Relaxed crystal structures

Na3OsO4 (Cmmm), relaxed in r2SCAN:
{"group": "Cmmm", "cell": {"a": 6.319, "b": 9.052, "c": 3.227}, "sites": [["Na", "2a", 0, 0, 0], ["Na", "4f", 0.25, 0.25, 0.5], ["Os", "2b", 0.5, 0, 0], ["O", "4h", 0.2977, 0, 0.5], ["O", "4i", 0, 0.2928, 0]]}

Na2SiO3 (Cmc21), relaxed in r2SCANh:
{"group": "Cmc2_1", "cell": {"a": 10.493, "b": 6.051, "c": 4.781}, "sites": [["Na", "8b", 0.1656, 0.3386, 0], ["Si", "4a", 0, 0.158, 0.5392], ["O", "8b", 0.1297, 0.2883, 0.4823], ["O", "4a", 0, 0.0862, 0.878]]}

Na10Hg2O7 (Fmm2), relaxed in r2SCAN:
{"group": "Fmm2", "cell": {"a": 40.125, "b": 5.557, "c": 5.556}, "sites": [["O", "4a", 0, 0, 0.396], ["Hg", "8d", 0.0416, 0, 0.2034], ["O", "8d", 0.0862, 0, 0.0559], ["Na", "16e", 0.1135, 0.2519, 0.3094], ["O", "8d", 0.1477, 0, 0.5602], ["Na", "16e", 0.1818, 0.2498, 0.3101], ["O", "8d", 0.2159, 0, 0.06], ["Na", "8b", 0.25, 0.25, 0.3099]]}

Na10Hg2O7 (C2), relaxed in r2SCAN:
{"group": "C2", "cell": {"a": 6.766, "b": 3.846, "c": 22.384, "beta": 96.21}, "sites": [["O", "2a", 0, 0.485, 0], ["Hg", "4c", 0.1145, 0.2052, 0.0707], ["O", "4c", 0.2137, -0.0059, 0.1491], ["Na", "4c", 0.8893, 0.0001, 0.1743], ["Na", "4c", 0.2465, 0.0049, 0.2514], ["O", "4c", 0.9255, 0.0051, 0.2856], ["Na", "4c", 0.605, 0.005, 0.3214], ["Na", "4c", 0.9623, 0.0052, 0.3928], ["O", "4c", 0.6418, 0.0052, 0.4286], ["Na", "4c", 0.3214, 0.0052, 0.4643]]}

Cs2Os2O9 (R-3m), relaxed in r2SCAN:
{"group": "R-3m", "cell": {"a": 6.39, "c": 24.963}, "sites": [["O", "3a", 0, 0, 0], ["Os", "6c", 0, 0, 0.0794], ["O", "6c", 0, 0, 0.1481], ["O", "18h", 0.8433, 0.1567, 0.0719], ["Cs", "6c", 0, 0, 0.3649]]}

Na2Os2O9 (R-3), relaxed in r2SCAN:
{"group": "R-3", "cell": {"a": 5.283, "c": 24.043}, "sites": [["O", "3a", 0, 0, 0], ["Os", "6c", 0, 0, 0.0825], ["O", "6c", 0, 0, 0.1535], ["O", "18f", 0.3263, -0.0024, 0.073], ["Na", "6c", 0, 0, 0.3326]]}

Cs2Os2O9 (Cm), relaxed in r2SCAN:
{"group": "Cm", "cell": {"a": 7.776, "b": 11.689, "c": 6.93, "beta": 123.71}, "sites": [["Cs", "2a", 0, 0, 0], ["Cs", "2a", 0.3675, 0, 0.6997], ["Os", "4b", 0.0878, 0.3418, 0.286], ["O", "2a", 0.4696, 0, 0.197], ["O", "4b", 0.1376, 0.3762, 0.5566], ["O", "4b", 0.1786, 0.2012, 0.3595], ["O", "4b", 0.2671, 0.3894, 0.2314], ["O", "4b", 0.3462, 0.1936, 0.0457]]}

Na3W4O13 (I4/mmm), relaxed in r2SCAN:
{"group": "I4/mmm", "cell": {"a": 3.825, "c": 33.161}, "sites": [["O", "2a", 0, 0, 0], ["Na", "2b", 0, 0, 0.5], ["W", "4e", 0, 0, 0.0601], ["O", "8g", 0, 0.5, 0.0565], ["O", "4e", 0, 0, 0.1144], ["Na", "4e", 0, 0, 0.3712], ["W", "4e", 0, 0, 0.1871], ["O", "8g", 0, 0.5, 0.1755], ["O", "4e", 0, 0, 0.2376]]}

NaW2O6 (Cmcm), relaxed in r2SCAN:
{"group": "Cmcm", "cell": {"a": 3.811, "b": 31.435, "c": 3.763}, "sites": [["W", "4c", 0, 0.0442, 0.25], ["W", "4c", 0, 0.1827, 0.25], ["Na", "4c", 0, 0.379, 0.25], ["O", "4c", 0, 0.973, 0.25], ["O", "4c", 0, 0.5425, 0.25], ["O", "4c", 0, 0.1006, 0.25], ["O", "4c", 0, 0.6694, 0.25], ["O", "4c", 0, 0.8322, 0.25], ["O", "4c", 0, 0.236, 0.25]]}

Na3Mo4O13 (Fmm2), relaxed in r2SCAN:
{"group": "Fmm2", "cell": {"a": 33.391, "b": 5.399, "c": 5.399}, "sites": [["O", "4a", 0, 0, 0], ["Na", "4a", 0, 0, 0.5181], ["Mo", "8d", 0.0596, 0, 0.016], ["O", "16e", 0.0561, 0.2475, 0.26], ["O", "8d", 0.113, 0, 0.0006], ["Na", "8d", 0.1273, 0, 0.5045], ["Mo", "8d", 0.1861, 0, 0.0012], ["O", "16e", 0.1744, 0.2498, 0.2512], ["O", "8d", 0.2358, 0, 0.001]]}

Na2Mo3O10 (Fmm2), relaxed in r2SCAN:
{"group": "Fmm2", "cell": {"a": 24.491, "b": 5.49, "c": 5.499}, "sites": [["Mo", "4a", 0, 0, 0.035], ["O", "8c", 0, 0.2492, 0.2412], ["O", "8d", 0.074, 0, -0.0278], ["Na", "8d", 0.0854, 0, 0.5265], ["Mo", "8d", 0.1658, 0, 0.0234], ["O", "16e", 0.153, 0.2504, 0.2318], ["O", "8d", 0.2337, 0, -0.0067]]}

NaMo2O6 (Cmcm), relaxed in r2SCAN:
{"group": "Cmcm", "cell": {"a": 3.796, "b": 32.077, "c": 3.737}, "sites": [["Mo", "4c", 0, 0.0439, 0.25], ["Mo", "4c", 0, 0.1817, 0.25], ["Na", "4c", 0, 0.38, 0.25], ["O", "4c", 0, 0.973, 0.25], ["O", "4c", 0, 0.5418, 0.25], ["O", "4c", 0, 0.0985, 0.25], ["O", "4c", 0, 0.6679, 0.25], ["O", "4c", 0, 0.834, 0.25], ["O", "4c", 0, 0.2333, 0.25]]}
